Relaxed structures from a DFT study of interstitial H in amorphous InGaZnO4 (cooled at 270 K/ps)

They can include metastable forms and reference structures, such as a clean host or a free molecule. Learned potentials proposed many of the starting structures, and made any amorphous part.

A periodic cell (Ga24HIn24O96Zn24, charge -1), relaxed in HSE06:
169
Lattice="13.0612 0 0 0 13.0612 0 0 0 13.0612" pbc="T T T"
Ga 1.281 2.621 0.206
O 2.158 4.313 0.154
O 9.623 6.014 0.347
O 10.691 0.021 0.372
O 6.742 1.9 0.488
In 7.667 6.853 0.501
O 12.574 1.917 0.556
O 10.783 10.132 0.583
O 3.36 10.717 0.613
Ga 11.789 11.637 0.657
O 8.502 8.858 0.76
Ga 6.724 3.634 0.898
In 11.524 6.13 1.095
O 5.624 8.573 1.129
O 7.817 12.129 1.203
In 6.883 10.275 1.568
In 5.804 0.248 1.723
O 5.201 4.295 1.72
O 11.811 7.982 1.842
Ga 11.547 1.075 1.905
O 2.195 12.7 2.028
O 1.749 2.721 2.086
O 7.965 4.068 2.183
In 3.204 4.441 2.155
O 11.497 4.483 2.263
In 9.989 9.092 2.291
O 12.123 12.334 2.377
O 4.378 1.567 2.544
O 6.902 6.814 2.484
O 5.363 11.363 2.493
Zn 8.622 0.117 2.57
O 9.886 1.638 2.597
Zn 9.74 3.723 2.686
Ga 5.09 7.721 2.74
O 3.35 8.472 2.665
O 1.084 10.169 2.736
In 3.417 10.572 2.672
Ga 2.63 1.264 2.764
O 1.485 5.447 2.781
Ga 12.904 8.896 3.017
In 0.178 3.829 3.148
Zn 6.529 5.024 3.091
O 8.199 10.036 3.249
O 6.965 0.762 3.435
O 12.397 1.859 3.461
O 4.269 6.18 3.474
In 0.869 12.048 3.522
O 11.415 9.761 3.838
In 2.295 7.083 3.907
O 9.514 7.805 3.947
Zn 7.666 8.062 3.867
Zn 4.914 2.587 4.132
O 5.849 8.639 4.185
O 0.379 7.715 4.268
O 9.433 12.541 4.313
O 1.773 0.862 4.366
O 3.308 3.692 4.353
Zn 11.109 11.619 4.38
O 2.92 11.394 4.587
O 9.725 3.647 4.736
O 6.189 4.076 4.74
In 9.803 1.507 4.761
In 8.118 10.917 5.137
O 12.686 12.554 5.149
Ga 6.567 0.633 5.207
Ga 0.018 1.502 5.212
Ga 10.446 8.733 5.238
O 0.112 3.595 5.265
In 4.584 5.323 5.413
O 4.821 1.141 5.471
Zn 7.943 3.751 5.577
O 2.485 5.922 5.767
O 2.648 8.512 5.769
O 7.987 1.698 5.888
O 9.981 10.405 5.923
In 3.028 0.225 6.003
Zn 11.276 3.832 5.955
Ga 5.68 8.672 6.01
Ga 2.991 10.252 6.049
In 2.079 3.825 6.095
Zn 12.999 8.052 6.078
O 6.814 12.122 6.114
O 11.351 1.718 6.176
O 11.168 7.46 6.245
O 7.468 9.136 6.352
O 5.446 6.922 6.49
O 1.531 1.68 6.701
O 4.712 10.088 6.698
Zn 13.057 11.662 6.821
O 12.555 9.822 6.994
O 1.97 11.537 7.002
O 4.138 4.129 7.122
Ga 2.453 7.23 7.089
O 7.743 4.441 7.361
O 10.73 4.66 7.608
Zn 5.615 11.581 7.573
O 0.749 7.37 7.719
Zn 10.324 11.196 7.707
Zn 7.969 1.301 7.848
Zn 5.974 3.848 7.837
Zn 10.762 6.671 7.9
O 4.012 12.864 7.969
O 6.205 1.961 8.149
O 1.41 4.135 8.117
Ga 8.059 8.752 8.082
O 11.851 12.382 8.164
In 11.012 1.257 8.287
O 9.205 12.93 8.319
Zn 5.516 6.715 8.428
Ga 1.275 2.159 8.524
Ga 9.133 4.286 8.539
O 3.496 6.771 8.519
O 9.017 7.256 8.46
O 12.538 2.576 8.745
In 0.357 9.196 8.712
O 9.038 10.151 8.717
Ga 4.676 1.334 8.808
Zn 12.549 4.524 8.764
O 9.327 2.453 8.884
O 6.449 8.34 9.012
O 2.45 9.434 8.983
In 3.26 4.657 9.083
In 2.389 11.63 9.092
O 3.172 2.464 9.264
O 5.432 4.997 9.438
O 6.283 11.629 9.363
O 1.385 0.522 9.483
O 11.742 6.096 9.557
In 8.281 11.749 9.825
O 0.499 10.999 10.017
Zn 12.697 12.731 10.008
O 8.658 4.964 10.22
Zn 8.882 6.96 10.349
In 2.747 7.725 10.271
O 4.921 0.925 10.583
O 2.078 5.717 10.569
O 12.902 8.585 10.64
O 11.381 0.915 10.668
Zn 9.373 1.749 10.747
Zn 2.865 1.138 10.817
Zn 6.712 4.549 10.789
Ga 6.132 8.449 10.829
H 6.666 2.795 11.035
Ga 11.884 7.129 11.032
O 3.062 11.943 11.037
In 5.129 11.805 11.091
O 8.031 0.443 11.222
O 4.542 7.619 11.305
O 10.277 7.966 11.395
O 0.33 3.307 11.614
O 7.5 7.529 11.579
Ga 0.73 9.939 11.566
O 9.022 10.914 11.572
Ga 6.379 1.276 11.839
O 5.731 9.974 11.773
Ga 11.856 2.248 11.906
Ga 1.075 5.025 11.916
O 10.181 2.983 11.977
O 2.144 8.853 11.951
Zn 9.238 4.589 12.186
Ga 9.613 9.392 12.349
O 12.685 6.124 12.395
O 2.228 1.204 12.591
O 7.198 4.882 12.65
In 4.074 9.027 12.846
O 0.298 11.296 12.76
Zn 8.962 12.499 12.752
O 5.527 12.889 12.762
In 2.214 12.25 13.045

A periodic cell (Ga24HIn24O96Zn24, charge -1), relaxed in r2SCAN:
169
Lattice="13.0612 0 0 0 13.0612 0 0 0 13.0612" pbc="T T T"
In 2.173 12.309 0.022
O 2.115 4.354 0.238
Ga 1.258 2.653 0.269
O 10.64 0.009 0.372
O 9.458 5.917 0.435
In 7.53 7.011 0.5
O 10.736 10.111 0.53
O 12.568 1.875 0.574
Ga 6.505 3.863 0.574
O 3.411 10.78 0.62
Ga 11.741 11.617 0.637
O 8.475 8.889 0.812
In 11.427 6.114 1.087
O 5.654 8.419 1.119
O 7.756 12.111 1.211
In 6.867 10.201 1.533
O 5.129 4.031 1.783
O 11.794 7.962 1.833
In 5.687 0.018 1.871
Ga 11.503 1.034 1.901
O 7.845 3.783 1.854
O 2.142 12.667 2.079
O 1.669 2.712 2.164
In 3.131 4.444 2.211
O 11.399 4.412 2.207
In 9.991 9.143 2.281
O 12.084 12.303 2.369
Zn 9.623 3.636 2.528
Zn 8.614 0.017 2.605
O 4.333 1.43 2.566
O 9.817 1.588 2.555
O 6.891 6.685 2.567
O 3.34 8.404 2.61
O 5.338 11.169 2.586
O 1.08 10.143 2.74
In 3.319 10.507 2.683
Ga 2.566 1.248 2.795
O 1.376 5.43 2.848
Ga 5.086 7.618 2.753
Zn 6.629 4.829 2.989
Ga 12.888 8.864 3.011
In 0.06 3.801 3.186
O 8.183 10.026 3.284
O 6.94 0.706 3.431
O 4.21 6.099 3.436
O 12.278 1.793 3.538
In 0.783 12.024 3.549
O 11.415 9.744 3.839
In 2.258 7.061 3.917
O 9.499 7.74 3.861
Zn 7.647 8.02 3.865
Zn 4.959 2.553 4.037
O 5.819 8.578 4.195
O 3.33 3.613 4.34
O 0.364 7.76 4.331
O 9.441 12.512 4.343
O 1.715 0.833 4.404
O 2.929 11.372 4.626
Zn 11.087 11.551 4.574
In 9.859 1.5 4.731
O 9.726 3.646 4.663
O 6.245 4.015 4.692
Ga 6.584 0.648 5.237
Ga 10.384 8.653 5.172
In 8.134 10.904 5.198
Ga 13.059 1.472 5.285
O 0.091 3.551 5.306
O 12.692 12.457 5.268
In 4.633 5.265 5.384
O 4.837 1.167 5.463
Zn 7.988 3.742 5.587
O 2.527 5.844 5.718
O 2.698 8.463 5.799
O 8.017 1.7 5.881
O 10.021 10.324 5.938
In 3.051 0.209 5.991
Zn 11.241 3.813 5.994
Ga 5.701 8.621 6.026
In 2.1 3.763 6.094
Zn 12.908 8.073 6.124
Ga 3.049 10.212 6.061
O 6.795 12.118 6.132
O 11.343 1.697 6.23
O 11.092 7.438 6.25
O 7.495 9.101 6.353
O 5.515 6.857 6.493
O 1.532 1.644 6.752
O 4.751 10.037 6.793
Zn 0.096 11.585 6.961
O 4.16 4.091 7.126
Ga 2.415 7.104 7.054
O 2.038 11.432 7.102
O 12.512 9.747 7.304
O 7.786 4.477 7.35
O 10.736 4.693 7.633
O 0.676 7.155 7.581
Zn 5.665 11.606 7.634
Zn 6.012 3.926 7.818
Zn 10.73 10.679 7.801
Zn 8.001 1.354 7.868
Zn 10.788 6.699 7.949
O 4.067 12.941 7.93
O 1.431 4.115 8.136
Ga 8.078 8.725 8.095
O 6.266 2.055 8.187
In 11.02 1.173 8.343
O 11.891 12.282 8.258
O 9.215 13.01 8.322
O 3.518 6.78 8.484
Zn 5.522 6.756 8.451
O 8.991 7.19 8.482
Ga 1.24 2.18 8.57
Ga 9.137 4.321 8.578
Zn 12.563 4.559 8.745
O 9.156 10.068 8.714
Ga 4.709 1.415 8.77
O 12.499 2.602 8.759
H 4.372 9.892 8.834
O 9.345 2.506 8.938
In 0.595 8.937 8.867
O 6.431 8.412 9.006
In 3.284 4.663 9.11
In 2.523 11.822 9.168
O 3.223 2.478 9.345
O 5.46 5.017 9.432
O 6.399 11.604 9.398
O 1.376 0.585 9.544
O 11.811 6.161 9.568
O 3.895 10.236 9.606
In 8.416 11.744 9.752
O 0.771 10.961 10.027
Zn 12.765 12.625 10.061
O 8.614 4.981 10.304
In 2.721 7.779 10.271
Zn 8.839 6.987 10.376
O 5.056 0.884 10.502
O 2.144 5.696 10.621
O 11.43 0.846 10.685
Zn 9.405 1.772 10.767
Ga 6.134 8.645 10.841
O 12.586 8.817 10.756
Zn 2.925 1.25 10.924
Zn 6.64 4.719 10.879
Ga 11.891 7.171 11.081
In 5.106 11.764 11.085
O 8.088 0.46 11.249
O 3.087 12.252 11.182
O 4.567 7.739 11.27
O 10.227 7.79 11.55
O 9.022 10.9 11.549
O 0.373 3.287 11.631
O 7.64 7.915 11.56
Ga 0.703 9.938 11.629
Ga 6.419 1.207 11.716
Ga 11.915 2.201 11.888
Ga 1.082 5.03 11.934
O 6.694 2.954 12.034
O 10.264 3.003 11.955
O 5.816 10.078 12.012
Zn 9.415 4.648 12.119
O 2.072 8.816 12.081
Ga 9.508 9.319 12.291
O 12.661 6.098 12.408
O 2.311 1.305 12.714
O 6.62 5.427 12.66
O 0.261 11.368 12.742
Zn 8.941 12.436 12.761
O 5.583 0.056 12.866
In 4.037 9.008 12.904

A periodic cell (Ga24HIn24O96Zn24, charge -1), relaxed in HSE06:
169
Lattice="13.0612 0 0 0 13.0612 0 0 0 13.0612" pbc="T T T"
In 2.171 12.303 0.022
Ga 1.253 2.651 0.274
O 2.099 4.355 0.253
O 9.476 5.929 0.411
O 10.64 13.054 0.389
In 7.545 7.011 0.49
O 10.728 10.11 0.547
O 12.56 1.882 0.583
Ga 6.502 3.872 0.571
O 3.384 10.771 0.637
Ga 11.747 11.609 0.647
O 8.47 8.889 0.822
In 11.428 6.113 1.084
O 5.625 8.463 1.132
O 7.756 12.085 1.228
In 6.871 10.195 1.601
O 5.113 4.044 1.758
O 11.794 7.95 1.838
In 5.676 0.015 1.87
Ga 11.509 1.028 1.907
O 7.84 3.801 1.85
O 2.131 12.676 2.071
O 1.677 2.713 2.164
In 3.129 4.443 2.214
O 11.406 4.431 2.22
In 9.993 9.123 2.28
O 12.09 12.301 2.374
Zn 9.622 3.63 2.541
O 6.88 6.696 2.535
Zn 8.611 0.017 2.611
O 4.333 1.427 2.569
O 9.829 1.581 2.577
O 5.32 11.177 2.582
O 3.333 8.409 2.685
O 1.069 10.149 2.746
In 3.311 10.496 2.689
Ga 2.567 1.247 2.791
Ga 5.075 7.629 2.756
O 1.389 5.419 2.865
Zn 6.594 4.837 2.971
Ga 12.888 8.863 3.009
In 0.067 3.802 3.18
O 8.197 10.013 3.306
O 6.931 0.693 3.422
O 4.215 6.098 3.437
O 12.306 1.798 3.521
In 0.792 12.027 3.541
O 11.406 9.735 3.826
In 2.253 7.049 3.933
O 9.505 7.732 3.858
Zn 7.653 7.99 3.856
Zn 4.94 2.546 4.061
O 5.835 8.566 4.194
O 3.325 3.621 4.349
O 0.372 7.766 4.325
O 1.725 0.823 4.402
O 9.441 12.51 4.353
O 2.927 11.362 4.624
Zn 11.094 11.55 4.552
In 9.841 1.492 4.744
O 9.715 3.629 4.67
O 6.233 4.03 4.686
Ga 6.585 0.623 5.226
Ga 10.391 8.65 5.16
In 8.156 10.892 5.212
Ga 0.003 1.473 5.265
O 0.097 3.549 5.294
O 12.703 12.451 5.253
In 4.626 5.272 5.385
O 4.839 1.137 5.455
Zn 7.969 3.736 5.585
O 2.528 5.85 5.723
O 2.654 8.475 5.843
O 8.005 1.687 5.877
O 10.036 10.316 5.932
In 3.049 0.208 5.992
Zn 11.239 3.807 5.984
Ga 5.712 8.623 6.021
In 2.098 3.772 6.09
Zn 12.922 8.068 6.129
Ga 3.047 10.214 6.065
O 6.808 12.101 6.118
O 11.342 1.689 6.21
O 11.101 7.458 6.251
O 7.502 9.097 6.355
O 5.5 6.865 6.486
O 1.544 1.652 6.735
O 4.754 10.035 6.775
Zn 0.102 11.586 6.955
O 4.158 4.1 7.117
Ga 2.403 7.096 7.072
O 2.05 11.452 7.098
O 12.54 9.748 7.328
O 7.787 4.464 7.353
O 10.737 4.693 7.626
O 0.665 7.14 7.59
Zn 5.663 11.611 7.626
Zn 6.007 3.92 7.83
Zn 10.749 10.658 7.803
Zn 8.005 1.372 7.873
Zn 10.79 6.695 7.942
O 4.066 12.952 7.926
O 1.44 4.105 8.13
Ga 8.082 8.729 8.094
O 6.261 2.052 8.198
O 11.89 12.293 8.246
In 11.025 1.176 8.328
Zn 5.501 6.759 8.445
O 9.219 13.036 8.365
Ga 1.246 2.177 8.548
O 3.504 6.753 8.491
O 9.004 7.208 8.485
Ga 9.14 4.323 8.576
O 12.506 2.591 8.732
Zn 12.561 4.554 8.743
O 9.149 10.086 8.698
Ga 4.709 1.41 8.781
H 4.358 9.922 8.803
O 9.363 2.515 8.932
In 0.624 8.926 8.874
O 6.44 8.402 9.002
In 3.285 4.653 9.106
In 2.515 11.83 9.169
O 3.232 2.481 9.347
O 5.451 5.015 9.432
O 6.415 11.637 9.387
O 1.387 0.591 9.528
O 11.798 6.15 9.582
O 3.912 10.292 9.576
In 8.42 11.743 9.755
O 0.775 10.971 10.035
Zn 12.769 12.637 10.043
O 8.611 4.988 10.295
In 2.703 7.747 10.285
Zn 8.841 6.997 10.378
O 5.059 0.885 10.511
O 2.151 5.671 10.633
O 11.442 0.862 10.689
Zn 9.431 1.747 10.753
Ga 6.128 8.638 10.828
O 12.604 8.81 10.753
Zn 2.921 1.247 10.924
Zn 6.632 4.714 10.88
Ga 11.889 7.177 11.08
In 5.107 11.778 11.053
O 3.091 12.253 11.186
O 8.09 0.465 11.265
O 4.555 7.748 11.257
O 10.23 7.816 11.54
O 9.034 10.898 11.542
O 0.358 3.298 11.65
O 7.63 7.918 11.563
Ga 0.715 9.935 11.623
Ga 6.424 1.205 11.726
Ga 11.908 2.209 11.903
Ga 1.078 5.03 11.946
O 6.666 2.954 12.04
O 10.256 2.995 11.959
O 5.788 10.085 11.957
Zn 9.412 4.642 12.105
O 2.083 8.82 12.086
Ga 9.509 9.327 12.304
O 12.659 6.107 12.412
O 2.282 1.294 12.707
O 6.64 5.43 12.659
O 0.265 11.351 12.753
Zn 8.933 12.423 12.77
O 5.597 0.053 12.873
In 4.052 9.048 12.867
